Relaxed surfaces of BaGeC (Immm)

Miller indices refer to the conventional cell with roughly a = 5.0 Å, b = 4.3 Å, c = 53.3 Å. A slab's termination, or an adsorbate's site, needn't be the most stable one. Unless it was free, the lattice is the bulk crystal's, which may come from another functional.

A (013) slab (24 Ba, 24 C and 24 Ge atoms), relaxed in r2SCAN+rVV10 with the first 24 atoms held:
72
Lattice="4.9522 0 0 -2.4761 28.3468 0 0 0 27.9143" pbc="T T F"
Ge 0 10.252 12.062
Ba 0 2.76 12.517
Ba 2.476 21.65 12.515
Ba 2.476 12.617 12.611
C -1.232 28.185 12.573
C 1.232 28.185 12.573
Ge 2.476 5.356 13.119
Ge 0 23.995 13.059
C 0 28.025 13.263
C 2.476 28.025 13.261
Ge 2.476 16.126 13.426
Ba 2.476 8.864 13.933
Ba 0 18.517 13.981
Ge 0 11.254 14.488
C 0 27.703 14.652
C 2.476 27.702 14.653
Ge 0 22.025 14.795
Ge 2.476 3.386 14.855
Ba 0 14.763 15.303
C -1.232 27.542 15.342
C 1.232 27.542 15.342
Ba 0 5.731 15.4
Ba 2.476 24.621 15.398
Ge 2.476 17.129 15.852
Ba 0 3.951 7.921
Ge 0 11.752 8.085
Ba 2.476 13.948 8.071
Ba 2.476 22.975 8.1
C 1.236 1.676 8.707
C 3.716 1.676 8.707
Ge 0 24.746 8.995
Ge 2.476 6.277 9.175
C 0 1.232 9.29
C 2.476 1.225 9.257
Ba 2.476 9.819 9.297
Ge 2.476 17.113 9.364
Ba 0 19.309 9.556
Ge 0 12.278 10.445
C 0 0.506 10.542
C 2.476 0.508 10.52
Ge 2.476 4.478 10.749
Ge 0 22.918 10.664
Ba 0 15.674 11.085
Ba 2.476 25.649 11.136
C 1.245 0.245 11.195
C 3.707 0.245 11.195
Ba 0 6.879 11.247
Ge 2.476 18.088 11.692
Ge 0 9.293 16.222
Ba 2.476 20.502 16.667
C -1.231 27.136 16.719
C 1.231 27.136 16.719
Ba 0 1.732 16.778
Ba 2.476 11.707 16.829
Ge 0 22.903 17.166
Ge 2.476 4.462 17.25
C 0 26.873 17.394
C 2.476 26.875 17.372
Ge 2.476 15.103 17.469
Ba 2.476 8.072 18.359
Ge 0 10.268 18.551
Ba 0 17.561 18.617
C 2.476 26.149 18.624
Ge 0 21.104 18.739
C 0 26.156 18.658
Ge 2.476 2.635 18.919
C -1.24 25.705 19.207
C 1.24 25.705 19.207
Ba 0 4.405 19.814
Ba 0 13.432 19.843
Ge 2.476 15.629 19.829
Ba 2.476 23.43 19.993

A (101) slab (24 Ba, 24 C and 24 Ge atoms), relaxed in r2SCAN+rVV10 with the first 29 atoms held:
72
Lattice="4.273 0 0 2.1365 27.7235 0 0 0 30.3441" pbc="T T F"
Ba 2.136 6.796 12.263
Ba 4.273 3.264 12.579
C 1.422 0.442 12.832
C 2.851 0.442 12.832
Ba 2.136 25.344 13.085
Ba 4.273 21.812 13.402
Ge 4.273 18.177 13.728
Ge 2.136 16.659 13.864
C 0.715 0.553 14.071
C 3.558 0.553 14.071
Ba 2.136 13.071 14.186
Ba 4.273 9.727 14.486
Ge 4.273 6.14 14.807
Ge 2.136 4.619 14.944
C 1.424 0.663 15.299
C 2.849 0.663 15.299
Ge 4.273 24.431 15.653
Ge 2.136 22.911 15.79
Ba 2.136 19.324 16.111
Ba 4.273 15.98 16.411
C 0.715 0.774 16.526
C 3.558 0.774 16.526
Ge 4.273 12.392 16.733
Ge 2.136 10.873 16.869
Ba 2.136 7.238 17.195
Ba 4.273 3.706 17.512
C 1.422 0.885 17.765
C 2.851 0.885 17.765
Ba 2.136 25.786 18.018
Ba 2.136 24.793 8.016
C 3.612 27.089 8.082
C 4.934 27.089 8.082
Ba 4.273 21.094 8.423
Ge 4.273 17.62 8.958
Ba 2.136 12.726 9.133
Ge 2.136 16.219 9.105
C 2.848 27.557 9.184
C 5.698 27.557 9.184
Ba 4.273 9.058 9.453
Ge 2.136 4.293 10.008
Ge 4.273 5.676 10.058
C 1.425 0.096 10.387
C 2.848 0.096 10.387
Ge 4.273 23.811 10.57
Ge 2.136 22.297 10.784
Ba 2.136 18.89 11.227
C 0.711 0.3 11.602
C 3.562 0.3 11.602
Ge 4.273 11.91 11.614
Ba 4.273 15.427 11.557
Ge 2.136 10.364 11.748
Ba 4.273 22.02 18.137
Ge 4.273 18.601 18.852
C 0.715 1.037 19
C 3.558 1.037 19
Ge 2.136 17.071 18.989
Ba 2.136 13.591 19.056
Ba 4.273 10.157 19.37
Ge 4.273 6.791 19.854
Ge 2.136 5.264 19.983
C 1.428 1.298 20.206
C 2.845 1.298 20.206
Ge 2.136 23.17 20.337
Ge 4.273 24.536 20.416
Ba 2.136 19.922 21.132
C 0.663 1.754 21.298
C 3.61 1.754 21.298
Ge 4.273 12.796 21.524
Ba 4.273 16.272 21.479
Ge 2.136 11.395 21.663
Ba 2.136 7.924 22.201
Ba 4.273 4.136 22.329

A (110) slab (32 Ba, 32 C and 32 Ge atoms), relaxed in r2SCAN+rVV10 with the first 36 atoms held:
96
Lattice="6.5408 0 0 -3.2704 27.6127 0 0 0 28.7406" pbc="T T F"
C 2.82 0 12.212
C 4.224 0 12.489
Ge 5.624 5.498 12.753
Ba 2.354 6.379 12.753
Ba -0.917 9.1 12.753
Ge 2.354 10.028 12.753
Ge -0.917 17.584 12.753
Ba 2.354 18.513 12.753
Ba -0.917 21.234 12.753
Ge 2.354 22.114 12.753
C 0.484 0 13.016
C 1.887 0 13.293
C 4.694 0 13.831
C 6.09 0 14.099
Ba 0.958 2.833 14.37
Ge 4.228 3.971 14.37
Ge 0.958 11.553 14.37
Ba 4.228 12.457 14.37
Ba 0.958 15.156 14.37
Ge 4.228 16.059 14.37
Ge 0.958 23.641 14.37
Ba -2.313 24.78 14.37
C 2.367 0 14.641
C 3.763 0 14.91
C 0.029 0 15.447
C 1.432 0 15.724
Ge 2.833 5.498 15.988
Ba -0.438 6.379 15.988
Ba 2.833 9.1 15.988
Ge -0.438 10.028 15.988
Ge 2.833 17.584 15.988
Ba -0.438 18.513 15.988
Ba 2.833 21.234 15.988
Ge -0.438 22.114 15.988
C 4.233 0 16.251
C 5.636 0 16.529
Ba 3.233 24.806 7.808
Ge -0.054 23.313 8.068
C -1.795 27.051 8.317
C -0.563 27.108 8.582
C 2.335 27.175 8.972
Ba -1.304 18.366 9.309
C -2.849 27.326 9.258
Ba 5.177 6.318 9.361
Ba 1.903 9.106 9.35
Ba 1.954 21.049 9.423
Ge -1.358 22.038 9.61
Ge 1.889 5.524 9.73
Ge 5.144 9.896 9.689
Ge 1.899 17.582 9.693
C 0.047 27.397 9.81
C 1.453 27.423 10.045
C -2.323 27.521 10.597
Ba 0.486 12.431 10.938
C -0.925 27.541 10.863
Ba 3.764 2.816 11.027
Ba 3.764 15.112 11
Ge 3.753 11.475 11.11
Ge 0.483 16.068 11.148
Ge 3.71 23.572 11.087
Ba 0.5 24.731 11.137
Ge 0.515 4.031 11.178
C 1.899 27.584 11.405
C -3.249 27.589 11.671
C 1.895 0.021 17.07
C 3.287 0.026 17.335
Ba 1.395 12.589 17.547
Ba 4.683 2.871 17.592
Ge 4.709 11.551 17.614
Ba 4.663 15.089 17.574
Ge 1.426 16.12 17.637
Ge -1.877 23.598 17.562
Ge 1.482 4.027 17.654
Ba 1.414 24.802 17.698
C 6.111 0.067 17.878
C 0.968 0.084 18.144
C 3.732 0.181 18.696
C 5.139 0.207 18.931
Ge 3.276 22.107 19.012
Ge -0.009 5.541 19.122
Ge 3.269 10.144 19.224
Ge 0.005 17.582 19.23
Ba 3.221 6.519 19.335
Ba 0.002 9.194 19.397
Ba 3.294 18.548 19.358
Ba -0.039 21.358 19.409
C 1.494 0.269 19.484
C 2.85 0.42 19.771
C 5.748 0.486 20.162
C 0.44 0.537 20.427
Ge 1.898 11.748 20.609
Ge -1.361 15.987 20.624
Ge 5.231 4.264 20.672
Ba 1.942 2.784 20.94
Ba -1.392 12.503 21.001
Ba 1.885 15.233 21.007

A (105) slab (24 Ba, 24 C and 24 Ge atoms), relaxed in r2SCAN+rVV10 with the first 24 atoms held:
72
Lattice="4.273 0 0 2.1365 30.2611 0 0 0 29.0058" pbc="T T F"
C 3.56 27.222 12.419
C 4.986 27.222 12.419
Ba 4.273 20.388 12.769
Ba 4.273 13.829 12.996
Ba 4.273 7.29 13.215
Ba 4.273 0.559 13.519
C 2.852 27.726 13.543
C 5.694 27.726 13.543
Ge 4.273 23.598 14.044
Ge 4.273 17.058 14.262
Ge 4.273 10.542 14.47
Ge 4.273 4.004 14.688
Ge 2.136 22.205 14.668
C 3.559 28.235 14.678
C 4.987 28.235 14.678
Ge 2.136 15.667 14.886
Ge 2.136 9.151 15.094
Ge 2.136 2.611 15.313
Ba 2.136 25.65 15.837
C 2.852 28.744 15.813
C 5.694 28.744 15.813
Ba 2.136 18.919 16.142
Ba 2.136 12.38 16.36
Ba 2.136 5.821 16.587
C 3.626 26.658 7.707
C 4.92 26.658 7.707
Ba 4.273 18.382 8.265
Ba 4.273 11.9 8.414
Ba 4.273 5.432 8.663
C 2.841 26.302 8.84
C 5.705 26.302 8.84
Ba 2.136 29.059 8.969
Ge 4.273 21.418 9.541
Ge 4.273 14.978 9.637
Ge 4.273 8.537 9.862
Ge 2.136 20.034 10.149
C 3.561 26.407 10.09
C 4.985 26.407 10.09
Ge 4.273 2.197 10.197
Ge 2.136 13.57 10.327
Ge 2.136 7.134 10.529
Ge 2.136 0.804 10.625
Ba 2.136 23.648 11.144
C 2.85 26.773 11.279
C 5.696 26.773 11.279
Ba 2.136 16.806 11.589
Ba 2.136 10.338 11.798
Ba 2.136 3.9 12.096
C 3.564 29.244 16.93
C 4.982 29.244 16.93
Ba 4.273 22.348 17.276
Ba 4.273 15.885 17.559
Ba 4.273 9.43 17.765
C 2.849 29.751 18.053
C 5.697 29.751 18.053
Ba 4.273 2.611 18.345
Ge 4.273 19.104 18.813
Ge 4.273 25.462 18.755
Ge 4.273 12.67 19.026
Ge 4.273 6.265 19.226
Ge 2.136 24.077 19.159
C 3.569 30.189 19.223
C 4.977 30.189 19.223
Ge 2.136 17.7 19.487
Ge 2.136 11.268 19.726
Ge 2.136 4.893 19.84
Ba 2.136 27.599 20.077
C 0.652 0.205 20.383
C 3.621 0.205 20.383
Ba 2.136 20.787 20.705
Ba 2.136 14.342 20.945
Ba 2.136 7.935 21.104

A (1 0 15) slab (32 Ba, 32 C and 32 Ge atoms), relaxed in r2SCAN+rVV10 with the first 39 atoms held:
96
Lattice="4.273 0 0 2.1365 46.281 0 0 0 27.3859" pbc="T T F"
Ge 4.273 4.53 11.516
Ba 4.273 10.681 11.542
C 1.421 21.438 11.59
C 2.852 21.438 11.59
Ba 2.136 16.771 11.651
Ge 2.136 41.252 11.924
Ba 4.273 1.094 11.988
Ba 2.136 7.071 12.248
Ge 2.136 13.194 12.312
C 3.559 22.436 12.332
C 4.987 22.436 12.332
Ge 2.136 31.678 12.351
Ba 2.136 37.801 12.416
Ge 2.136 3.62 12.74
Ba 4.273 43.778 12.676
Ba 2.136 28.1 13.013
C 1.421 23.434 13.074
C 2.852 23.434 13.074
Ba 4.273 34.19 13.122
Ge 4.273 40.342 13.148
Ge 4.273 30.767 13.577
C 3.56 24.423 13.809
C 4.986 24.423 13.809
Ge 4.273 18.079 14.042
Ge 4.273 8.504 14.471
Ba 4.273 14.656 14.497
C 1.421 25.412 14.544
C 2.852 25.412 14.544
Ba 2.136 20.746 14.605
Ba 4.273 5.068 14.942
Ge 2.136 45.226 14.879
Ba 2.136 11.045 15.203
Ge 2.136 17.168 15.267
C 3.559 26.41 15.287
C 4.987 26.41 15.287
Ge 2.136 35.652 15.306
Ba 2.136 41.775 15.37
Ba 2.136 1.471 15.631
Ge 2.136 7.594 15.694
Ba 4.273 7.362 8.135
Ge 4.273 10.681 8.134
C 3.609 16.222 8.394
C 4.937 16.222 8.394
Ba 2.136 13.511 8.602
Ge 4.273 0.577 8.65
Ba 2.136 43.654 8.704
C 1.424 17.367 8.779
C 2.849 17.367 8.779
Ge 2.136 37.194 9.1
Ba 2.136 3.064 9.168
Ge 2.136 9.606 9.187
Ba 2.136 34.01 9.161
C 3.56 18.454 9.382
C 4.986 18.454 9.382
Ge 2.136 27.653 9.564
Ba 4.273 39.651 9.602
Ge 4.273 45.923 9.872
C 1.426 19.487 10.075
C 2.847 19.487 10.075
Ba 4.273 30.109 10.118
Ba 2.136 24.265 10.295
Ge 4.273 36.281 10.344
Ge 4.273 26.683 10.594
C 3.564 20.472 10.815
C 4.982 20.472 10.815
Ge 4.273 14.084 11.163
Ba 2.136 32.026 15.895
Ba 4.273 38.14 16.009
C 1.425 27.38 16.069
C 2.848 27.38 16.069
Ge 4.273 44.307 16.094
Ge 4.273 34.926 16.649
C 3.565 28.357 16.824
C 4.981 28.357 16.824
Ge 4.273 22.154 17.043
Ge 4.273 12.517 17.317
Ba 2.136 24.567 17.324
Ba 4.273 18.72 17.512
C 1.42 29.37 17.539
C 2.853 29.37 17.539
Ge 4.273 2.8 17.804
Ba 4.273 9.135 18.023
Ge 2.136 21.177 18.058
C 3.562 30.416 18.201
C 4.984 30.416 18.201
Ba 2.136 45.581 18.443
Ge 2.136 11.593 18.542
Ba 2.136 14.797 18.455
C 1.47 31.488 18.76
C 2.803 31.488 18.76
Ge 2.136 38.103 18.804
Ge 2.136 1.834 18.993
Ba 2.136 5.06 18.973
Ge 4.273 36.65 18.991
Ba 2.136 34.201 19.161
Ba 4.273 40.205 19.706

A (103) slab (24 Ba, 24 C and 24 Ge atoms), relaxed in r2SCAN+rVV10 with the first 24 atoms held:
72
Lattice="4.273 0 0 2.1365 28.5944 0 0 0 29.4376" pbc="T T F"
Ba 2.136 23.286 12.682
Ba 4.273 13.349 12.791
Ge 4.273 3.38 12.909
C 2.852 26.345 13.147
C 5.694 26.345 13.147
Ge 2.136 1.905 13.306
Ba 4.273 19.861 13.603
Ge 4.273 9.87 13.727
Ge 2.136 8.398 14.123
C 3.56 26.665 14.337
C 4.986 26.665 14.337
Ge 4.273 16.337 14.551
Ge 2.136 14.865 14.948
Ba 2.136 4.874 15.071
Ge 4.273 22.83 15.369
C 2.852 26.985 15.527
C 5.694 26.985 15.527
Ge 2.136 21.355 15.766
Ba 2.136 11.386 15.883
Ba 4.273 1.449 15.992
Ba 2.136 17.877 16.701
C 3.559 27.308 16.728
C 4.987 27.308 16.728
Ba 4.273 8.144 16.755
Ba 4.273 12.192 7.97
Ba 2.136 21.984 8.006
Ge 4.273 1.923 8.374
Ge 2.136 0.664 8.711
C 2.799 24.494 8.651
C 5.746 24.494 8.651
Ba 4.273 18.307 8.758
Ge 4.273 8.83 9.114
Ge 2.136 7.431 9.412
C 3.565 25.145 9.64
C 4.981 25.145 9.64
Ge 4.273 15.014 9.669
Ba 2.136 3.828 10.069
Ge 2.136 13.549 10.111
Ge 4.273 21.277 10.518
C 2.851 25.638 10.77
C 5.695 25.638 10.77
Ge 2.136 19.789 10.917
Ba 2.136 10.299 11.173
Ba 4.273 0.13 11.327
Ba 2.136 16.509 11.892
Ba 4.273 6.881 11.952
C 3.566 26.016 11.956
C 4.98 26.016 11.956
Ba 4.273 14.643 17.603
Ba 2.136 24.525 17.624
Ge 4.273 4.749 17.675
C 2.848 27.653 17.918
C 5.698 27.653 17.918
Ge 2.136 3.284 18.146
Ba 4.273 20.814 18.218
Ge 4.273 11.261 18.646
Ge 2.136 9.747 19.049
C 3.561 28.06 19.082
C 4.985 28.06 19.082
Ge 4.273 17.579 19.385
Ba 2.136 6.251 19.741
Ge 2.136 16.118 19.784
Ge 4.273 23.582 20.077
C 2.849 28.532 20.22
C 5.697 28.532 20.22
Ge 2.136 22.185 20.296
Ba 2.136 12.873 20.751
Ba 4.273 2.859 20.927
C 1.473 0.605 21.218
C 2.8 0.605 21.218
Ba 2.136 18.964 21.496
Ba 4.273 9.469 21.593

A (100) slab (40 Ba, 40 C and 40 Ge atoms), relaxed in r2SCAN+rVV10 with the first 28 atoms held:
120
Lattice="4.273 0 0 0 55.2254 0 0 0 28.169" pbc="T T F"
C 1.421 27.613 12.841
C 2.852 27.613 12.841
C 0.715 0 12.852
C 3.558 0 12.852
C 1.424 0 14.084
C 2.849 0 14.084
Ge 2.136 3.971 14.084
Ge 0 5.498 14.084
Ba 0 9.1 14.084
Ba 2.136 12.457 14.084
Ge 2.136 16.059 14.084
Ge 0 17.584 14.084
Ba 0 21.234 14.084
Ba 2.136 24.78 14.084
C 0.714 27.613 14.084
C 3.559 27.613 14.084
Ba 2.136 30.446 14.084
Ba 0 33.992 14.084
Ge 0 37.641 14.084
Ge 2.136 39.166 14.084
Ba 2.136 42.768 14.084
Ba 0 46.126 14.084
Ge 0 49.727 14.084
Ge 2.136 51.254 14.084
C 0.715 0 15.317
C 3.558 0 15.317
C 1.421 27.613 15.328
C 2.852 27.613 15.328
C 0.621 0 8.008
C 3.652 0 8.008
Ba 0 9 9.027
Ba 0 21.133 9.042
Ba 0 34.092 9.042
Ba 0 46.225 9.027
C 1.44 0 9.136
C 2.833 0 9.136
Ba 2.136 12.664 9.055
Ba 2.136 42.561 9.055
Ba 2.136 25.11 9.171
C 0.675 27.613 9.157
C 3.598 27.613 9.157
Ba 2.136 30.116 9.171
Ge 2.136 4.34 9.279
Ge 2.136 16.179 9.281
Ge 0 17.592 9.286
Ge 0 37.634 9.286
Ge 2.136 39.046 9.281
Ge 2.136 50.886 9.279
Ge 0 5.69 9.48
Ge 0 49.535 9.48
C 0.71 0 10.371
C 3.563 0 10.371
C 1.42 27.613 10.384
C 2.853 27.613 10.384
Ge 2.136 10.077 11.451
Ge 0 11.619 11.461
Ge 2.136 22.081 11.483
Ge 0 23.62 11.466
Ge 0 31.605 11.466
Ge 2.136 33.145 11.483
Ge 0 43.607 11.461
Ge 2.136 45.149 11.451
C 1.43 0 11.616
C 2.843 0 11.616
Ba 0 2.897 11.551
Ba 0 15.121 11.638
C 0.708 27.613 11.62
C 3.565 27.613 11.62
Ba 0 40.104 11.638
Ba 0 52.329 11.551
Ba 2.136 18.602 11.662
Ba 2.136 36.623 11.662
Ba 2.136 6.601 11.804
Ba 2.136 48.624 11.804
Ba 2.136 6.601 16.365
Ba 2.136 48.624 16.365
Ba 0 15.121 16.531
Ba 2.136 18.602 16.507
C 0.708 27.613 16.549
C 3.565 27.613 16.549
Ba 2.136 36.623 16.507
Ba 0 40.104 16.531
C 1.43 0 16.553
C 2.843 0 16.553
Ba 0 2.897 16.618
Ba 0 52.329 16.618
Ge 2.136 10.077 16.718
Ge 0 11.619 16.708
Ge 2.136 22.081 16.686
Ge 0 23.62 16.703
Ge 0 31.605 16.703
Ge 2.136 33.145 16.686
Ge 0 43.607 16.708
Ge 2.136 45.149 16.718
C 0.71 0 17.798
C 3.563 0 17.798
C 1.42 27.613 17.785
C 2.853 27.613 17.785
Ge 0 5.69 18.689
Ge 0 49.535 18.689
Ge 2.136 4.34 18.89
Ge 2.136 16.179 18.888
Ge 0 17.592 18.883
Ge 0 37.634 18.883
Ge 2.136 39.046 18.888
Ge 2.136 50.886 18.89
C 1.44 0 19.033
C 2.833 0 19.033
Ba 2.136 25.11 18.998
C 0.675 27.613 19.012
C 3.598 27.613 19.012
Ba 2.136 30.116 18.998
Ba 0 9 19.142
Ba 2.136 12.664 19.114
Ba 0 21.133 19.127
Ba 0 34.092 19.127
Ba 2.136 42.561 19.114
Ba 0 46.225 19.142
C 0.621 0 20.161
C 3.652 0 20.161
